Relaxed surfaces of FeMn3Os4 (P4/mmm)

Miller indices refer to the conventional cell with roughly a = 3.8 Å, c = 7.2 Å. A slab's termination, or an adsorbate's site, needn't be the most stable one. Unless it was free, the lattice is the bulk crystal's, which may come from another functional.

A (112) slab (4 Fe, 12 Mn and 16 Os atoms, net moment 0.9 μB), relaxed in r2SCAN:
32
Lattice="5.379 0 0 0 9.0781 0 0 0 20.9116" pbc="T T F"
Mn 0 2.906 7.13
Mn 2.69 2.916 7.126
Mn 0 7.447 7.065
Os 1.359 0.622 7.288
Os 4.02 0.622 7.288
Os 1.374 5.215 7.312
Os 4.005 5.215 7.312
Fe 2.69 7.454 7.261
Os 1.354 3.677 9.339
Os 4.025 3.677 9.339
Os 1.329 8.171 9.316
Os 4.05 8.171 9.316
Mn 0 1.413 9.417
Mn 2.69 1.397 9.386
Fe 0 5.944 9.402
Mn 2.69 5.953 9.431
Mn 0 4.235 11.48
Fe 2.69 4.244 11.509
Mn 0 8.791 11.526
Mn 2.69 8.775 11.494
Os 1.361 2.017 11.596
Os 4.018 2.017 11.596
Os 1.336 6.511 11.573
Os 4.043 6.511 11.573
Os 1.33 0.488 13.624
Os 4.049 0.488 13.624
Os 1.316 4.973 13.6
Os 4.063 4.973 13.6
Fe 0 2.734 13.651
Mn 2.69 2.741 13.847
Mn 0 7.272 13.785
Mn 2.69 7.282 13.782

A (112) slab with N added as an adsorbate (8 Fe, 24 Mn, 1 N and 32 Os atoms, net moment 1.6 μB), relaxed in r2SCAN with the first 32 atoms held:
65
Lattice="5.379 9.0781 0 -5.379 9.0781 0 0 0 20.9116" pbc="T T F"
Mn 0 7.447 5.815
Mn 0 16.525 5.815
Mn 0 2.906 5.88
Mn -2.69 11.994 5.876
Mn 0 11.984 5.88
Mn 2.69 11.994 5.876
Fe -2.69 7.454 6.011
Fe 2.69 7.454 6.011
Os -4.02 9.7 6.038
Os -1.359 9.7 6.038
Os 1.359 9.7 6.038
Os 4.02 9.7 6.038
Os -1.374 5.215 6.062
Os 1.374 5.215 6.062
Os -1.374 14.293 6.062
Os 1.374 14.293 6.062
Os -1.354 3.677 8.089
Os 1.354 3.677 8.089
Os -4.05 8.171 8.066
Os -1.329 8.171 8.066
Os 1.329 8.171 8.066
Os 4.05 8.171 8.066
Mn -2.69 10.475 8.136
Mn 2.69 10.475 8.136
Os -1.354 12.755 8.089
Os 1.354 12.755 8.089
Mn 0 1.413 8.167
Fe 0 5.944 8.152
Mn -2.69 5.953 8.181
Mn 2.69 5.953 8.181
Mn 0 10.491 8.167
Fe 0 15.022 8.152
Mn -0.004 4.233 10.227
Mn 2.69 8.767 10.24
Mn 0.004 13.311 10.227
Os -1.346 6.515 10.322
Os 1.335 6.509 10.309
Mn -2.69 8.792 10.263
Mn -0.007 8.794 10.273
Os -4.017 11.099 10.344
Os -1.362 11.099 10.344
Os 1.361 11.089 10.343
Os 4.018 11.089 10.343
Fe -2.69 13.328 10.255
Fe 2.69 13.315 10.257
Os -1.335 15.587 10.309
Os 1.346 15.593 10.322
Mn 0.007 17.872 10.273
Os -1.322 4.96 12.343
Os 1.314 4.952 12.34
Os -1.314 14.03 12.34
Os 1.322 14.038 12.343
Fe -0.008 2.727 12.393
Os -4.14 9.56 12.445
Os -1.239 9.56 12.445
Os 1.358 9.554 12.372
Os 4.021 9.554 12.372
Fe 0.008 11.805 12.393
Mn 0.039 7.224 12.5
Mn 2.69 7.265 12.518
Mn -2.69 11.841 12.543
Mn -0.039 16.302 12.5
Mn -2.69 7.194 12.588
Mn 2.69 11.807 12.599
N -2.69 8.871 13.474

A (112) slab with N added as an adsorbate (8 Fe, 24 Mn, 1 N and 32 Os atoms, net moment 0.8 μB), relaxed in r2SCAN with the first 32 atoms held:
65
Lattice="5.379 9.0781 0 -5.379 9.0781 0 0 0 20.9116" pbc="T T F"
Mn 0 7.447 5.815
Mn 0 16.525 5.815
Mn 0 2.906 5.88
Mn -2.69 11.994 5.876
Mn 0 11.984 5.88
Mn 2.69 11.994 5.876
Fe -2.69 7.454 6.011
Fe 2.69 7.454 6.011
Os -4.02 9.7 6.038
Os -1.359 9.7 6.038
Os 1.359 9.7 6.038
Os 4.02 9.7 6.038
Os -1.374 5.215 6.062
Os 1.374 5.215 6.062
Os -1.374 14.293 6.062
Os 1.374 14.293 6.062
Os -1.354 3.677 8.089
Os 1.354 3.677 8.089
Os -4.05 8.171 8.066
Os -1.329 8.171 8.066
Os 1.329 8.171 8.066
Os 4.05 8.171 8.066
Mn -2.69 10.475 8.136
Mn 2.69 10.475 8.136
Os -1.354 12.755 8.089
Os 1.354 12.755 8.089
Mn 0 1.413 8.167
Fe 0 5.944 8.152
Mn -2.69 5.953 8.181
Mn 2.69 5.953 8.181
Mn 0 10.491 8.167
Fe 0 15.022 8.152
Mn 0.006 4.233 10.223
Mn -2.689 8.768 10.243
Mn 2.69 8.786 10.247
Mn -0.005 13.312 10.223
Os -1.331 6.504 10.325
Os 1.341 6.513 10.325
Mn -0.004 8.79 10.274
Os 1.362 11.094 10.333
Os 4.017 11.094 10.333
Fe -2.69 13.338 10.262
Fe 2.69 13.318 10.252
Os -1.341 15.592 10.325
Os 1.331 15.582 10.325
Mn 0.004 17.868 10.274
Os -4.008 11.099 10.351
Os -1.371 11.099 10.351
Fe -0.039 2.682 12.39
Os -1.354 4.955 12.351
Os 1.221 4.973 12.412
Os 1.325 9.541 12.368
Os 4.054 9.541 12.368
Os -4.048 9.555 12.373
Os -1.331 9.555 12.373
Fe 0.039 11.76 12.39
Os 1.354 14.034 12.351
Os -1.221 14.051 12.412
Mn -2.689 7.274 12.531
Mn -0.011 7.267 12.533
Mn 2.69 7.296 12.502
Mn 0.011 16.345 12.533
Mn -2.689 11.74 12.63
Mn 2.69 11.785 12.577
N -2.69 13.443 13.47

A (112) slab with O added as an adsorbate (8 Fe, 24 Mn, 1 O and 32 Os atoms, net moment 1.9 μB), relaxed in r2SCAN with the first 32 atoms held:
65
Lattice="5.379 9.0781 0 -5.379 9.0781 0 0 0 20.9116" pbc="T T F"
Mn 0 7.447 5.815
Mn 0 16.525 5.815
Mn 0 2.906 5.88
Mn -2.69 11.994 5.876
Mn 0 11.984 5.88
Mn 2.69 11.994 5.876
Fe -2.69 7.454 6.011
Fe 2.69 7.454 6.011
Os -4.02 9.7 6.038
Os -1.359 9.7 6.038
Os 1.359 9.7 6.038
Os 4.02 9.7 6.038
Os -1.374 5.215 6.062
Os 1.374 5.215 6.062
Os -1.374 14.293 6.062
Os 1.374 14.293 6.062
Os -1.354 3.677 8.089
Os 1.354 3.677 8.089
Os -4.05 8.171 8.066
Os -1.329 8.171 8.066
Os 1.329 8.171 8.066
Os 4.05 8.171 8.066
Mn -2.69 10.475 8.136
Mn 2.69 10.475 8.136
Os -1.354 12.755 8.089
Os 1.354 12.755 8.089
Mn 0 1.413 8.167
Fe 0 5.944 8.152
Mn -2.69 5.953 8.181
Mn 2.69 5.953 8.181
Mn 0 10.491 8.167
Fe 0 15.022 8.152
Mn -0.003 4.228 10.228
Mn 2.69 8.77 10.242
Mn 0.003 13.306 10.228
Os -1.345 6.513 10.32
Os 1.336 6.507 10.312
Mn -2.69 8.783 10.256
Mn -0.01 8.796 10.283
Os -4.012 11.09 10.347
Os -1.367 11.09 10.347
Os 1.365 11.093 10.335
Os 4.014 11.093 10.335
Fe -2.69 13.325 10.251
Fe 2.69 13.316 10.258
Os -1.336 15.585 10.312
Os 1.345 15.591 10.32
Mn 0.01 17.874 10.283
Os -1.325 4.957 12.344
Os 1.314 4.955 12.338
Os -1.314 14.033 12.338
Os 1.325 14.035 12.344
Fe -0.005 2.715 12.393
Os -4.127 9.56 12.434
Os -1.252 9.56 12.434
Os 1.33 9.554 12.372
Os 4.049 9.554 12.372
Fe 0.005 11.793 12.393
Mn 0.039 7.218 12.504
Mn 2.69 7.279 12.526
Mn -2.69 11.839 12.544
Mn -0.039 16.296 12.504
Mn -2.69 7.226 12.578
Mn 2.69 11.796 12.59
O -2.69 8.83 13.616

A (112) slab with O added as an adsorbate (8 Fe, 24 Mn, 1 O and 32 Os atoms, net moment 0.4 μB), relaxed in r2SCAN with the first 32 atoms held:
65
Lattice="5.379 9.0781 0 -5.379 9.0781 0 0 0 20.9116" pbc="T T F"
Mn 0 7.447 5.815
Mn 0 16.525 5.815
Mn 0 2.906 5.88
Mn -2.69 11.994 5.876
Mn 0 11.984 5.88
Mn 2.69 11.994 5.876
Fe -2.69 7.454 6.011
Fe 2.69 7.454 6.011
Os -4.02 9.7 6.038
Os -1.359 9.7 6.038
Os 1.359 9.7 6.038
Os 4.02 9.7 6.038
Os -1.374 5.215 6.062
Os 1.374 5.215 6.062
Os -1.374 14.293 6.062
Os 1.374 14.293 6.062
Os -1.354 3.677 8.089
Os 1.354 3.677 8.089
Os -4.05 8.171 8.066
Os -1.329 8.171 8.066
Os 1.329 8.171 8.066
Os 4.05 8.171 8.066
Mn -2.69 10.475 8.136
Mn 2.69 10.475 8.136
Os -1.354 12.755 8.089
Os 1.354 12.755 8.089
Mn 0 1.413 8.167
Fe 0 5.944 8.152
Mn -2.69 5.953 8.181
Mn 2.69 5.953 8.181
Mn 0 10.491 8.167
Fe 0 15.022 8.152
Mn -0.007 4.238 10.234
Mn -2.69 8.786 10.243
Mn 2.69 8.771 10.242
Mn 0.007 13.316 10.234
Os -1.344 6.508 10.332
Os 1.332 6.514 10.313
Mn 0.001 8.793 10.274
Os -4.014 11.098 10.337
Os -1.365 11.098 10.337
Os 1.371 11.101 10.349
Os 4.008 11.101 10.349
Fe -2.69 13.328 10.256
Fe 2.69 13.334 10.261
Os -1.332 15.592 10.313
Os 1.344 15.586 10.332
Mn -0.001 17.871 10.274
Os 1.316 4.962 12.346
Os -1.316 14.04 12.346
Fe 0.038 2.68 12.391
Os -1.241 4.973 12.407
Os -4.051 9.55 12.365
Os -1.328 9.55 12.365
Os 1.334 9.554 12.37
Os 4.045 9.554 12.37
Fe -0.038 11.758 12.391
Os 1.241 14.051 12.407
Mn -2.69 7.296 12.506
Mn 0.004 7.258 12.528
Mn 2.69 7.266 12.523
Mn -0.004 16.336 12.528
Mn -2.69 11.811 12.586
Mn 2.69 11.77 12.62
O 2.69 13.387 13.621

A (112) slab with O added as an adsorbate (8 Fe, 24 Mn, 1 O and 32 Os atoms, net moment 1.2 μB), relaxed in r2SCAN with the first 32 atoms held:
65
Lattice="5.379 9.0781 0 -5.379 9.0781 0 0 0 20.9116" pbc="T T F"
Mn 0 7.447 5.815
Mn 0 16.525 5.815
Mn 0 2.906 5.88
Mn -2.69 11.994 5.876
Mn 0 11.984 5.88
Mn 2.69 11.994 5.876
Fe -2.69 7.454 6.011
Fe 2.69 7.454 6.011
Os -4.02 9.7 6.038
Os -1.359 9.7 6.038
Os 1.359 9.7 6.038
Os 4.02 9.7 6.038
Os -1.374 5.215 6.062
Os 1.374 5.215 6.062
Os -1.374 14.293 6.062
Os 1.374 14.293 6.062
Os -1.354 3.677 8.089
Os 1.354 3.677 8.089
Os -4.05 8.171 8.066
Os -1.329 8.171 8.066
Os 1.329 8.171 8.066
Os 4.05 8.171 8.066
Mn -2.69 10.475 8.136
Mn 2.69 10.475 8.136
Os -1.354 12.755 8.089
Os 1.354 12.755 8.089
Mn 0 1.413 8.167
Fe 0 5.944 8.152
Mn -2.69 5.953 8.181
Mn 2.69 5.953 8.181
Mn 0 10.491 8.167
Fe 0 15.022 8.152
Mn 0.002 4.232 10.226
Mn -2.686 8.778 10.246
Mn 2.689 8.767 10.244
Mn -0.005 13.322 10.236
Fe 2.688 13.32 10.249
Os -1.336 6.511 10.322
Os 1.347 6.522 10.321
Mn -0.005 8.794 10.272
Os -4.015 11.095 10.346
Os -1.366 11.113 10.348
Os 1.359 11.099 10.348
Os 4.011 11.092 10.34
Fe -2.677 13.33 10.272
Os -1.338 15.577 10.306
Os 1.327 15.593 10.325
Mn 0.002 17.861 10.275
Os -1.326 4.946 12.34
Os 1.269 4.931 12.324
Os 4.039 9.561 12.348
Os 1.391 14.006 12.322
Fe -0.001 2.694 12.4
Os -4.042 9.542 12.372
Os -1.336 9.547 12.366
Os 1.342 9.54 12.362
Fe 0.003 11.799 12.402
Os -1.328 13.983 12.419
Mn -2.683 7.258 12.533
Mn 0.002 7.251 12.53
Mn 2.68 7.241 12.552
Mn -2.699 11.794 12.58
Mn 2.691 11.771 12.608
Mn 0.034 16.319 12.556
O -1.331 15.514 13.639

A (112) slab (8 Fe, 24 Mn and 32 Os atoms, net moment 1.3 μB), relaxed in r2SCAN with the first 32 atoms held:
64
Lattice="5.379 9.0781 0 -5.379 9.0781 0 0 0 20.9116" pbc="T T F"
Mn 0 7.447 5.815
Mn 0 16.525 5.815
Mn 0 2.906 5.88
Mn -2.69 11.994 5.876
Mn 0 11.984 5.88
Mn 2.69 11.994 5.876
Fe -2.69 7.454 6.011
Fe 2.69 7.454 6.011
Os -4.02 9.7 6.038
Os -1.359 9.7 6.038
Os 1.359 9.7 6.038
Os 4.02 9.7 6.038
Os -1.374 5.215 6.062
Os 1.374 5.215 6.062
Os -1.374 14.293 6.062
Os 1.374 14.293 6.062
Os -1.354 3.677 8.089
Os 1.354 3.677 8.089
Os -4.05 8.171 8.066
Os -1.329 8.171 8.066
Os 1.329 8.171 8.066
Os 4.05 8.171 8.066
Mn -2.69 10.475 8.136
Mn 2.69 10.475 8.136
Os -1.354 12.755 8.089
Os 1.354 12.755 8.089
Mn 0 1.413 8.167
Fe 0 5.944 8.152
Mn -2.69 5.953 8.181
Mn 2.69 5.953 8.181
Mn 0 10.491 8.167
Fe 0 15.022 8.152
Mn 0 4.236 10.229
Mn -2.69 8.775 10.239
Mn 2.69 8.772 10.241
Mn 0 13.314 10.229
Os -1.335 6.514 10.321
Os 1.335 6.511 10.321
Mn 0 8.792 10.278
Os -4.015 11.096 10.343
Os -1.364 11.096 10.343
Os 1.364 11.096 10.343
Os 4.015 11.096 10.343
Fe -2.69 13.319 10.256
Fe 2.69 13.32 10.256
Os -1.335 15.589 10.321
Os 1.335 15.592 10.321
Mn 0 17.87 10.278
Os -1.317 4.968 12.346
Os 1.318 4.967 12.346
Os -1.318 14.045 12.346
Os 1.317 14.046 12.346
Fe 0.001 2.724 12.399
Os -4.045 9.558 12.371
Os -1.334 9.558 12.371
Os 1.334 9.558 12.371
Os 4.045 9.558 12.371
Fe -0.001 11.803 12.399
Mn -2.69 7.275 12.528
Mn 0 7.26 12.538
Mn 2.69 7.276 12.529
Mn 0 16.338 12.538
Mn -2.69 11.812 12.591
Mn 2.69 11.812 12.593
